Relaxed structures from a DFT study of these cases:
- bis(ethylcyclopentadienyl)ruthenium adsorbed on a full inhibitor layer of butanethiol (bound by BuSH + OH* → C4H9S* + H2O; 5.6 per nm²) on Cu2O(100) with 5.6 bridging OH per nm² (a model of copper's native oxide)
- the reaction [C4H9S]* + Ru(EtCp)2 → EtCp* + [C4H9S]Ru(EtCp) (Ru(EtCp)2 = bis(ethylcyclopentadienyl)ruthenium) at a full inhibitor layer of butanethiol (bound by BuSH + OH* → C4H9S* + H2O; 5.6 per nm²) on Cu2O(100) with 5.6 bridging OH per nm² (a model of copper's native oxide)
- bis(ethylcyclopentadienyl)ruthenium adsorbed on a full inhibitor layer of butanethiol (bound by BuSH + OH* → C4H9S* + H2O; 5.6 per nm²), less one molecule per cell, on Cu2O(100) with 5.6 bridging OH per nm² (a model of copper's native oxide)
- the reaction [C4H9S]* + Ru(EtCp)2 → EtCp* + [C4H9S]Ru(EtCp) (Ru(EtCp)2 = bis(ethylcyclopentadienyl)ruthenium) at a full inhibitor layer of butanethiol (bound by BuSH + OH* → C4H9S* + H2O; 5.6 per nm²), less one molecule per cell, on Cu2O(100) with 5.6 bridging OH per nm² (a model of copper's native oxide)

They can include metastable forms and reference structures, such as a clean host or a free molecule. Learned potentials proposed many of the starting structures, and made any amorphous part.

A slab (C28Cu64H72O33S7), relaxed in r2SCAN+rVV10 with the first 56 atoms held:
204
Lattice="11.9648 0 0 0 11.9648 0 0 0 27.5" pbc="T T F"
H 2.984 0.804 6.008
H 8.967 0.816 6.012
H 5.975 3.802 6.002
H 11.955 3.81 6.005
H 2.991 6.791 6.003
H 8.97 6.787 6
H 5.982 9.79 6.003
H 11.963 9.783 6.015
O 5.976 2.989 6.521
O 11.957 2.994 6.521
O 2.989 5.976 6.522
O 8.971 5.975 6.521
O 5.98 8.975 6.521
O 11.962 8.967 6.53
O 2.984 11.954 6.526
O 8.966 11.963 6.525
Cu 1.565 0.014 7.71
Cu 4.402 0.014 7.711
Cu 7.549 0.019 7.711
Cu 10.384 0.017 7.71
Cu 1.411 3.013 7.706
Cu 4.558 3.011 7.706
Cu 7.394 3.013 7.707
Cu 10.54 3.014 7.707
Cu 1.57 6.001 7.706
Cu 4.406 5.999 7.708
Cu 7.552 5.999 7.706
Cu 10.388 6.001 7.708
Cu 1.416 8.988 7.714
Cu 4.563 8.997 7.706
Cu 7.397 8.995 7.708
Cu 10.542 8.988 7.713
O 5.975 0.001 8.656
O 2.984 2.989 8.651
O 8.967 2.991 8.653
O 5.98 5.982 8.652
O 11.962 5.983 8.652
O 2.992 8.972 8.655
O 8.968 8.971 8.656
O 11.957 11.963 8.655
Cu 2.983 1.487 9.713
Cu 5.978 1.505 9.71
Cu 8.969 1.488 9.714
Cu 11.959 1.503 9.708
Cu 2.985 4.491 9.708
Cu 5.98 4.481 9.716
Cu 8.97 4.493 9.71
Cu 11.96 4.482 9.714
Cu 2.989 7.469 9.715
Cu 5.978 7.486 9.708
Cu 8.969 7.469 9.718
Cu 11.961 7.485 9.71
Cu 2.986 10.476 9.71
Cu 5.977 10.463 9.717
Cu 8.969 10.476 9.71
Cu 11.958 10.46 9.715
O 0.05 2.99 10.782
O 5.913 2.991 10.779
O 2.985 5.977 10.793
O 8.986 5.979 10.794
O 0.009 8.97 10.8
O 5.985 8.969 10.799
O 3.006 11.961 10.795
O 8.967 11.962 10.787
Cu 7.434 2.984 11.798
Cu 10.507 2.986 11.819
Cu 10.464 11.957 11.846
Cu 1.519 2.973 11.879
Cu 4.452 2.978 11.89
Cu 1.52 5.979 11.9
Cu 4.474 5.986 11.865
Cu 7.499 5.992 11.87
Cu 10.483 5.984 11.86
Cu 1.501 8.975 11.878
Cu 4.511 8.966 11.9
Cu 7.489 8.975 11.862
Cu 10.497 8.983 11.895
Cu 4.493 11.932 11.874
Cu 7.496 11.937 11.882
Cu 1.521 11.959 11.87
O 8.962 2.974 12.793
O 0.001 0.004 12.889
O 0.005 5.971 12.93
O 5.984 6.001 12.904
O 2.997 8.965 12.938
O 8.984 9.01 12.93
O 5.994 11.905 12.928
O 2.979 2.961 12.977
Cu 9.131 1.435 13.815
Cu 6.067 1.554 13.811
Cu 6.055 4.412 13.82
Cu 9.173 4.495 13.827
Cu 3.206 1.379 13.944
Cu 0.178 1.541 13.919
Cu 0.175 4.38 13.894
Cu 3.123 7.378 13.914
Cu 9.039 7.405 13.887
Cu 0.144 7.538 13.928
Cu 6.192 7.545 13.927
Cu 6.157 10.335 13.931
Cu 0.142 10.409 13.888
Cu 9.015 10.606 13.911
Cu 3.135 4.547 13.954
Cu 3.237 10.503 13.966
O 6.226 2.984 14.981
S 9.413 0.094 15.432
S 0.668 2.967 15.417
S 9.488 5.925 15.356
S 0.501 9 15.437
S 3.559 5.983 15.471
S 6.674 8.938 15.463
S 3.701 11.943 15.475
H 5.464 2.979 15.575
H 7.035 0.056 15.952
H 7.152 5.632 15.953
H 10.107 8.855 16.006
H 10.338 2.791 16.151
H 1.243 5.76 16.167
H 4.383 8.721 16.219
H 1.393 11.758 16.189
C 7.935 0.326 16.513
C 8.073 5.759 16.528
C 11.014 9.085 16.572
C 2.33 0.009 16.708
H 7.879 1.395 16.735
C 11.276 3.025 16.658
C 2.165 6.048 16.679
C 5.325 8.96 16.718
H 8.357 3.676 16.913
H 10.943 10.128 16.891
H 11.224 4.063 16.994
H 2.069 7.096 16.974
H 2.283 1.037 17.074
H 8.014 6.712 17.056
H 5.267 9.99 17.074
H 11.537 1.047 17.436
H 5.5 4.563 17.368
H 11.162 7.115 17.402
H 2.633 9.979 17.432
C 8.325 4.61 17.485
H 5.605 6.973 17.478
H 8.006 10.402 17.518
H 2.486 4.113 17.551
H 6.074 2.933 17.738
C 11.53 2.075 17.813
C 11.174 8.152 17.755
C 2.573 10.994 17.84
C 8.061 11.465 17.779
H 9.317 4.744 17.925
C 2.445 5.16 17.876
C 5.607 8 17.858
C 5.95 3.941 18.146
H 0.561 2.266 18.232
H 0.184 8.315 18.228
H 9.05 11.625 18.225
H 3.433 5.401 18.282
H 6.611 8.189 18.26
H 9.094 8.285 18.283
H 3.54 11.208 18.31
H 5.995 11.704 18.342
H 0.51 10.827 18.413
H 9.487 2.049 18.485
C 7.293 4.492 18.606
H 0.405 5.117 18.575
H 3.585 7.915 18.579
C 10.067 8.367 18.782
C 6.985 11.812 18.802
C 10.482 2.211 18.914
C 1.469 11.062 18.889
H 5.238 3.878 18.972
C 1.402 5.331 18.976
C 4.581 8.137 18.978
H 7.076 0.906 19.075
H 7.158 5.473 19.077
H 10.121 9.395 19.162
H 1.38 0.127 19.252
H 10.485 3.241 19.292
H 1.38 6.383 19.286
H 4.547 9.18 19.31
H 7.702 3.837 19.383
H 10.054 6.353 19.584
H 10.719 0.211 19.727
H 1.785 9.088 19.74
H 6.99 9.888 19.802
H 1.703 3.394 19.906
H 4.901 6.183 19.867
C 10.14 7.383 19.941
C 10.707 1.248 20.072
C 1.701 10.128 20.068
C 7.082 10.948 20.053
C 1.677 4.45 20.186
C 4.874 7.233 20.167
H 11.094 7.469 20.468
H 8.047 11.086 20.547
H 11.665 1.439 20.563
H 2.645 4.695 20.633
H 5.845 7.472 20.609
H 2.625 10.38 20.594
H 9.341 7.554 20.665
H 9.922 1.341 20.826
H 0.881 10.185 20.788
H 6.299 11.191 20.774
H 4.117 7.34 20.946
H 0.912 4.573 20.955

A slab (C28Cu64H72O33S7), relaxed in r2SCAN+rVV10 with the first 56 atoms held:
204
Lattice="11.9648 0 0 0 11.9648 0 0 0 27.5" pbc="T T F"
H 2.984 0.804 6.008
H 8.967 0.816 6.012
H 5.975 3.802 6.002
H 11.955 3.81 6.005
H 2.991 6.791 6.003
H 8.97 6.787 6
H 5.982 9.79 6.003
H 11.963 9.783 6.015
O 5.976 2.989 6.521
O 11.957 2.994 6.521
O 2.989 5.976 6.522
O 8.971 5.975 6.521
O 5.98 8.975 6.521
O 11.962 8.967 6.53
O 2.984 11.954 6.526
O 8.966 11.963 6.525
Cu 1.565 0.014 7.71
Cu 4.402 0.014 7.711
Cu 7.549 0.019 7.711
Cu 10.384 0.017 7.71
Cu 1.411 3.013 7.706
Cu 4.558 3.011 7.706
Cu 7.394 3.013 7.707
Cu 10.54 3.014 7.707
Cu 1.57 6.001 7.706
Cu 4.406 5.999 7.708
Cu 7.552 5.999 7.706
Cu 10.388 6.001 7.708
Cu 1.416 8.988 7.714
Cu 4.563 8.997 7.706
Cu 7.397 8.995 7.708
Cu 10.542 8.988 7.713
O 5.975 0.001 8.656
O 2.984 2.989 8.651
O 8.967 2.991 8.653
O 5.98 5.982 8.652
O 11.962 5.983 8.652
O 2.992 8.972 8.655
O 8.968 8.971 8.656
O 11.957 11.963 8.655
Cu 2.983 1.487 9.713
Cu 5.978 1.505 9.71
Cu 8.969 1.488 9.714
Cu 11.959 1.503 9.708
Cu 2.985 4.491 9.708
Cu 5.98 4.481 9.716
Cu 8.97 4.493 9.71
Cu 11.96 4.482 9.714
Cu 2.989 7.469 9.715
Cu 5.978 7.486 9.708
Cu 8.969 7.469 9.718
Cu 11.961 7.485 9.71
Cu 2.986 10.476 9.71
Cu 5.977 10.463 9.717
Cu 8.969 10.476 9.71
Cu 11.958 10.46 9.715
O 5.939 2.99 10.782
O 11.949 2.99 10.783
O 3.009 5.979 10.793
O 8.992 5.979 10.791
O 0.036 8.97 10.798
O 5.979 8.969 10.797
O 2.984 11.962 10.795
O 8.994 11.962 10.787
Cu 7.438 2.995 11.834
Cu 10.494 5.995 11.846
Cu 1.518 -0.001 11.9
Cu 10.48 0.002 11.864
Cu 1.463 2.983 11.862
Cu 4.451 2.975 11.86
Cu 10.465 2.987 11.857
Cu 1.537 5.99 11.887
Cu 4.505 5.981 11.861
Cu 7.519 5.976 11.886
Cu 1.527 8.994 11.877
Cu 4.52 8.977 11.917
Cu 7.487 8.97 11.85
Cu 10.515 8.973 11.876
Cu 7.515 11.945 11.869
Cu 4.48 11.957 11.859
O 0.002 0.015 12.928
O 2.949 2.965 12.915
O 8.942 2.989 12.87
O 0.019 6 12.91
O 6.007 5.978 12.915
O 8.995 8.985 12.896
O 5.997 11.937 12.889
O 3.01 9.019 12.958
Cu 9.093 1.421 13.849
Cu 6.033 1.551 13.824
Cu 5.99 4.378 13.826
Cu 9.194 4.552 13.837
Cu 3.105 1.401 13.922
Cu 0.151 1.576 13.937
Cu 0.109 4.421 13.901
Cu 3.149 4.539 13.893
Cu 3.153 7.412 13.899
Cu 9.109 7.418 13.897
Cu 0.203 7.552 13.92
Cu 6.129 7.576 13.88
Cu 0.182 10.415 13.913
Cu 6.143 10.381 13.902
Cu 9.08 10.554 13.905
Cu 3.175 10.596 13.955
O 6.054 2.96 15.021
S 9.484 0.041 15.414
S 0.564 3.023 15.445
S 3.641 5.966 15.393
S 9.488 5.957 15.403
S 0.613 8.992 15.434
S 6.61 8.971 15.424
S 3.618 0.054 15.496
H 5.214 2.933 15.5
H 7.1 5.95 15.775
H 10.245 8.808 16.069
H 7.15 11.86 16.083
H 10.222 2.794 16.152
H 1.372 5.736 16.215
H 4.308 8.784 16.167
H 1.311 11.782 16.201
C 7.966 5.832 16.432
H 7.902 3.693 16.502
C 8.076 0.163 16.6
C 11.166 9.022 16.617
C 2.238 0.074 16.719
C 11.148 3.063 16.666
C 2.329 5.978 16.684
C 5.249 9.026 16.667
H 8.01 1.215 16.888
H 11.061 4.104 16.987
H 11.099 10.047 16.988
H 5.191 10.064 17
H 2.156 1.108 17.059
H 7.985 6.696 17.099
H 2.273 7.004 17.055
C 7.869 4.533 17.205
H 5.741 4.709 17.291
H 11.419 7.017 17.319
H 2.704 3.985 17.378
H 11.451 1.105 17.481
H 5.471 7.051 17.466
H 2.558 10.067 17.497
H 8.311 10.188 17.474
C 11.373 8.027 17.741
C 11.424 2.14 17.837
C 2.673 5 17.792
C 5.526 8.084 17.823
C 8.324 11.234 17.801
H 6.24 2.345 17.91
H 8.72 4.427 17.885
C 2.508 11.094 17.875
C 6.559 4.484 17.984
H 0.452 2.358 18.247
H 3.678 5.217 18.171
H 9.287 8.057 18.248
H 0.371 8.211 18.231
H 6.55 8.238 18.185
H 9.33 11.426 18.194
H 3.488 11.321 18.312
H 9.389 2.063 18.535
H 0.458 10.978 18.512
H 6.294 11.299 18.519
H 0.672 4.839 18.57
H 3.527 8.151 18.615
C 6.3 3.144 18.653
H 6.556 5.283 18.735
C 10.25 8.102 18.77
C 10.382 2.283 18.942
C 1.678 5.058 18.946
C 7.305 11.449 18.915
C 4.551 8.291 18.977
C 1.436 11.201 18.954
H 7.347 0.527 19.245
H 5.361 3.15 19.212
H 1.379 0.273 19.3
H 10.349 3.327 19.274
H 10.25 6.009 19.319
H 1.638 6.081 19.338
H 10.276 9.079 19.267
H 4.611 9.332 19.314
H 7.102 2.891 19.353
H 2.1 3.066 19.698
H 10.687 0.33 19.842
C 10.325 6.987 19.803
H 1.695 9.232 19.837
H 7.489 9.478 19.809
H 4.695 6.314 19.861
C 10.66 1.381 20.139
C 2.037 4.093 20.068
C 1.68 10.281 20.143
C 7.54 10.528 20.106
C 4.81 7.36 20.153
H 11.275 7.014 20.344
H 3.008 4.344 20.503
H 9.52 7.062 20.536
H 5.826 7.485 20.536
H 8.528 10.699 20.54
H 11.627 1.618 20.59
H 2.641 10.498 20.617
H 9.895 1.492 20.91
H 1.296 4.114 20.87
H 0.9 10.396 20.899
H 6.798 10.69 20.891
H 4.117 7.554 20.975

A slab (C28Cu64H72O33S7), relaxed in r2SCAN+rVV10 with the first 56 atoms held:
204
Lattice="11.9648 0 0 0 11.9648 0 0 0 27.5" pbc="T T F"
H 2.984 0.804 6.008
H 8.967 0.816 6.012
H 5.975 3.802 6.002
H 11.955 3.81 6.005
H 2.991 6.791 6.003
H 8.97 6.787 6
H 5.982 9.79 6.003
H 11.963 9.783 6.015
O 5.976 2.989 6.521
O 11.957 2.994 6.521
O 2.989 5.976 6.522
O 8.971 5.975 6.521
O 5.98 8.975 6.521
O 11.962 8.967 6.53
O 2.984 11.954 6.526
O 8.966 11.963 6.525
Cu 1.565 0.014 7.71
Cu 4.402 0.014 7.711
Cu 7.549 0.019 7.711
Cu 10.384 0.017 7.71
Cu 1.411 3.013 7.706
Cu 4.558 3.011 7.706
Cu 7.394 3.013 7.707
Cu 10.54 3.014 7.707
Cu 1.57 6.001 7.706
Cu 4.406 5.999 7.708
Cu 7.552 5.999 7.706
Cu 10.388 6.001 7.708
Cu 1.416 8.988 7.714
Cu 4.563 8.997 7.706
Cu 7.397 8.995 7.708
Cu 10.542 8.988 7.713
O 5.975 0.001 8.656
O 2.984 2.989 8.651
O 8.967 2.991 8.653
O 5.98 5.982 8.652
O 11.962 5.983 8.652
O 2.992 8.972 8.655
O 8.968 8.971 8.656
O 11.957 11.963 8.655
Cu 2.983 1.487 9.713
Cu 5.978 1.505 9.71
Cu 8.969 1.488 9.714
Cu 11.959 1.503 9.708
Cu 2.985 4.491 9.708
Cu 5.98 4.481 9.716
Cu 8.97 4.493 9.71
Cu 11.96 4.482 9.714
Cu 2.989 7.469 9.715
Cu 5.978 7.486 9.708
Cu 8.969 7.469 9.718
Cu 11.961 7.485 9.71
Cu 2.986 10.476 9.71
Cu 5.977 10.463 9.717
Cu 8.969 10.476 9.71
Cu 11.958 10.46 9.715
O 0.009 2.99 10.784
O 5.955 2.99 10.782
O 3 5.978 10.791
O 8.987 5.979 10.793
O 0.018 8.97 10.796
O 5.989 8.969 10.795
O 2.973 11.962 10.794
O 8.984 11.962 10.791
Cu 7.47 2.988 11.817
Cu 1.487 2.977 11.867
Cu 4.479 2.973 11.877
Cu 10.494 2.983 11.862
Cu 1.526 5.985 11.882
Cu 4.498 5.973 11.855
Cu 7.513 5.981 11.887
Cu 10.486 5.989 11.852
Cu 1.515 8.986 11.863
Cu 4.52 8.978 11.899
Cu 7.489 8.962 11.859
Cu 10.501 8.97 11.879
Cu 7.502 11.939 11.873
Cu 1.503 11.962 11.894
Cu 4.468 11.951 11.858
Cu 10.471 11.955 11.868
O 11.958 0.005 12.932
O 2.975 2.958 12.924
O 8.969 2.979 12.868
O 0.013 5.988 12.912
O 5.996 5.979 12.911
O 3.005 9.011 12.93
O 8.992 8.971 12.912
O 5.98 11.926 12.893
Cu 9.11 1.399 13.84
Cu 6.085 1.539 13.827
Cu 6.077 4.377 13.818
Cu 9.198 4.548 13.839
Cu 3.178 1.409 13.937
Cu 0.149 1.57 13.934
Cu 0.126 4.406 13.897
Cu 3.214 4.515 13.911
Cu 3.172 7.421 13.894
Cu 9.103 7.391 13.896
Cu 0.232 7.536 13.918
Cu 6.106 7.567 13.894
Cu 0.224 10.407 13.914
Cu 6.148 10.373 13.908
Cu 9.052 10.547 13.913
Cu 3.156 10.565 13.959
O 6.268 2.958 14.999
H 7.192 2.952 15.286
S 9.494 0.029 15.42
S 0.582 3.012 15.443
S 9.484 5.947 15.42
S 3.696 5.979 15.375
S 0.659 8.977 15.427
S 6.614 8.962 15.432
S 3.646 0.021 15.481
H 7.094 5.822 15.773
H 10.244 2.788 16.149
H 10.294 8.788 16.078
H 7.166 11.862 16.128
H 1.435 5.733 16.211
H 4.313 8.81 16.181
H 1.337 11.827 16.206
C 7.958 5.839 16.444
C 8.105 0.144 16.63
C 11.219 9.002 16.619
C 2.277 0.093 16.714
C 11.168 3.061 16.664
C 2.395 5.97 16.676
C 5.259 9.038 16.68
H 8.152 3.726 16.786
H 8.058 1.19 16.946
H 2.233 1.131 17.049
H 11.079 4.102 16.982
H 7.905 6.77 17.01
H 11.155 10.027 16.993
H 5.217 10.078 17.009
H 2.339 6.992 17.06
H 2.787 3.971 17.343
H 5.803 4.575 17.289
H 11.504 6.999 17.318
C 7.939 4.634 17.364
H 11.455 1.104 17.49
H 5.448 7.063 17.483
H 2.556 10.084 17.5
H 8.345 10.157 17.474
C 11.441 8.007 17.74
C 11.438 2.142 17.84
C 2.746 4.98 17.771
C 5.52 8.095 17.839
C 8.367 11.197 17.816
C 2.527 11.113 17.874
H 6.434 2.351 18.132
C 6.584 4.504 18.053
H 8.744 4.707 18.104
H 0.468 2.353 18.248
H 3.749 5.199 18.152
H 0.438 8.207 18.228
H 6.545 8.235 18.202
H 9.379 11.381 18.195
H 9.36 7.932 18.26
H 3.512 11.322 18.309
H 9.401 2.093 18.537
H 0.745 4.794 18.541
H 0.476 11.034 18.517
H 3.52 8.199 18.625
H 6.346 11.253 18.562
H 6.449 5.356 18.727
C 6.414 3.201 18.818
C 10.321 8.061 18.772
C 10.396 2.302 18.943
C 1.748 5.017 18.922
C 7.362 11.401 18.946
C 4.545 8.323 18.99
C 1.459 11.244 18.955
H 10.29 9.059 19.225
H 1.419 0.319 19.295
H 7.409 0.476 19.285
H 5.456 3.173 19.342
H 10.376 3.349 19.269
H 1.697 6.036 19.325
H 4.622 9.364 19.322
H 10.483 6 19.42
H 7.206 3.063 19.56
H 2.186 3.021 19.651
H 1.694 9.277 19.849
H 7.581 9.423 19.815
H 10.683 0.351 19.854
H 4.644 6.348 19.887
C 10.475 7.003 19.856
C 2.111 4.043 20.034
C 10.66 1.404 20.145
C 1.693 10.328 20.149
C 7.616 10.47 20.125
C 4.783 7.393 20.172
H 11.415 7.132 20.399
H 3.079 4.297 20.475
H 11.624 1.637 20.604
H 9.66 7.048 20.582
H 5.801 7.499 20.557
H 2.657 10.534 20.62
H 8.604 10.651 20.557
H 1.368 4.048 20.834
H 9.888 1.523 20.909
H 0.916 10.457 20.906
H 6.876 10.611 20.915
H 4.093 7.608 20.991

A slab (C28Cu64H72O33S7), relaxed in r2SCAN+rVV10 with the first 56 atoms held:
204
Lattice="11.9648 0 0 0 11.9648 0 0 0 27.5" pbc="T T F"
H 2.984 0.804 6.008
H 8.967 0.816 6.012
H 5.975 3.802 6.002
H 11.955 3.81 6.005
H 2.991 6.791 6.003
H 8.97 6.787 6
H 5.982 9.79 6.003
H 11.963 9.783 6.015
O 5.976 2.989 6.521
O 11.957 2.994 6.521
O 2.989 5.976 6.522
O 8.971 5.975 6.521
O 5.98 8.975 6.521
O 11.962 8.967 6.53
O 2.984 11.954 6.526
O 8.966 11.963 6.525
Cu 1.565 0.014 7.71
Cu 4.402 0.014 7.711
Cu 7.549 0.019 7.711
Cu 10.384 0.017 7.71
Cu 1.411 3.013 7.706
Cu 4.558 3.011 7.706
Cu 7.394 3.013 7.707
Cu 10.54 3.014 7.707
Cu 1.57 6.001 7.706
Cu 4.406 5.999 7.708
Cu 7.552 5.999 7.706
Cu 10.388 6.001 7.708
Cu 1.416 8.988 7.714
Cu 4.563 8.997 7.706
Cu 7.397 8.995 7.708
Cu 10.542 8.988 7.713
O 5.975 0.001 8.656
O 2.984 2.989 8.651
O 8.967 2.991 8.653
O 5.98 5.982 8.652
O 11.962 5.983 8.652
O 2.992 8.972 8.655
O 8.968 8.971 8.656
O 11.957 11.963 8.655
Cu 2.983 1.487 9.713
Cu 5.978 1.505 9.71
Cu 8.969 1.488 9.714
Cu 11.959 1.503 9.708
Cu 2.985 4.491 9.708
Cu 5.98 4.481 9.716
Cu 8.97 4.493 9.71
Cu 11.96 4.482 9.714
Cu 2.989 7.469 9.715
Cu 5.978 7.486 9.708
Cu 8.969 7.469 9.718
Cu 11.961 7.485 9.71
Cu 2.986 10.476 9.71
Cu 5.977 10.463 9.717
Cu 8.969 10.476 9.71
Cu 11.958 10.46 9.715
O 0 2.992 10.789
O 5.99 2.993 10.781
O 2.951 5.978 10.79
O 8.959 5.978 10.803
O 0.028 8.968 10.799
O 6.024 8.968 10.789
O 3.047 11.962 10.797
O 8.899 11.961 10.782
Cu 1.51 0.005 11.8
Cu 10.415 0 11.8
Cu 7.481 2.994 11.843
Cu 1.49 2.904 11.862
Cu 4.51 2.908 11.854
Cu 10.487 2.983 11.879
Cu 1.458 5.959 11.856
Cu 4.444 5.978 11.853
Cu 7.466 5.978 11.88
Cu 10.462 5.972 11.865
Cu 7.501 8.94 11.876
Cu 10.514 8.948 11.894
Cu 1.528 9.067 11.868
Cu 4.556 9.053 11.88
Cu 7.469 11.946 11.927
Cu 4.527 11.96 11.897
O 11.939 0.023 12.793
O 3.007 2.773 12.881
O 8.965 2.971 12.906
O 5.941 5.987 12.907
O 11.948 5.96 12.937
O 8.997 8.922 12.928
O 3.047 9.212 12.897
O 5.996 11.933 13.009
Cu 3.051 4.356 13.832
Cu 6.009 4.413 13.85
Cu 0.191 7.588 13.845
Cu 9.103 1.382 13.866
Cu 0.07 1.501 13.912
Cu 6.098 1.57 13.911
Cu 0.095 4.337 13.884
Cu 9.249 4.521 13.887
Cu 9.165 7.365 13.938
Cu 3.156 7.628 13.851
Cu 6.036 7.56 13.912
Cu 0.041 10.476 13.869
Cu 9.12 10.486 13.937
Cu 3.256 1.34 14.032
Cu 6.173 10.331 13.957
Cu 3.296 10.636 14.065
O 6.215 3.024 15.057
S 2.65 5.997 15.09
S 0.642 9.074 15.326
S 0.549 2.905 15.421
H 7.127 3.069 15.376
S 9.557 11.957 15.414
S 9.558 5.924 15.457
S 6.653 8.896 15.465
S 3.754 0.039 15.636
H 7.178 5.786 15.885
H 10.241 2.705 16.218
H 10.4 8.649 16.236
H 7.275 11.691 16.225
H 1.426 11.799 16.283
H 4.419 8.702 16.398
C 8.065 5.81 16.528
H 4.567 5.835 16.563
C 8.217 0.04 16.682
C 11.188 2.973 16.692
C 3.488 5.908 16.713
C 11.373 8.893 16.672
C 2.345 0.062 16.825
C 5.38 9.039 16.795
H 8.281 3.695 16.855
H 8.118 1.086 16.985
H 11.125 4.02 17.002
H 5.286 10.104 17.011
H 3.309 3.803 17.12
H 8.027 6.741 17.097
H 11.942 6.87 17.067
H 2.277 1.091 17.186
H 3.266 6.861 17.201
H 11.29 9.865 17.163
C 8.104 4.604 17.446
H 1.846 4.72 17.412
H 11.52 1.027 17.526
H 5.97 4.481 17.533
C 2.936 4.75 17.53
H 8.629 10.082 17.531
C 11.842 7.809 17.625
H 2.611 10.034 17.569
H 5.81 7.192 17.813
C 11.494 2.067 17.869
C 8.599 11.127 17.861
H 0.88 8.061 17.994
C 5.794 8.263 18.033
C 2.576 11.054 17.966
H 8.959 4.68 18.126
C 6.809 4.458 18.236
H 9.618 11.382 18.179
H 0.53 2.295 18.254
H 6.821 8.536 18.304
H 6.728 2.304 18.379
H 9.895 7.383 18.424
H 3.554 11.252 18.421
H 9.476 1.963 18.603
H 0.516 10.975 18.574
H 6.636 11.015 18.736
C 10.899 7.606 18.804
H 6.696 5.325 18.896
H 3.843 8.276 18.942
C 10.469 2.221 18.988
C 6.736 3.171 19.044
C 3.276 4.864 19.011
C 1.493 11.163 19.034
C 7.654 11.275 19.047
H 4.361 4.923 19.135
H 11.449 5.542 19.156
C 4.873 8.529 19.219
H 10.412 3.276 19.282
H 1.457 0.229 19.402
H 7.619 0.36 19.355
H 3.097 2.744 19.434
H 2.872 5.807 19.399
H 10.812 8.54 19.373
H 4.867 9.602 19.437
H 5.827 3.127 19.647
H 7.59 3.072 19.72
C 11.37 6.48 19.714
H 1.635 3.672 19.775
C 2.727 3.698 19.822
H 1.696 9.169 19.87
H 8.156 9.361 19.944
H 10.856 0.317 19.955
H 0.394 6.699 20.127
C 10.782 1.375 20.214
C 1.699 10.21 20.203
C 8.079 10.414 20.229
H 5.243 6.68 20.294
C 5.275 7.757 20.468
H 10.69 6.319 20.552
H 9.059 10.721 20.601
H 11.735 1.669 20.66
H 2.655 10.395 20.698
H 6.29 8.016 20.776
H 3.013 3.766 20.873
H 0.909 10.322 20.95
H 10.008 1.479 20.978
H 7.369 10.486 21.056
H 4.607 7.977 21.303
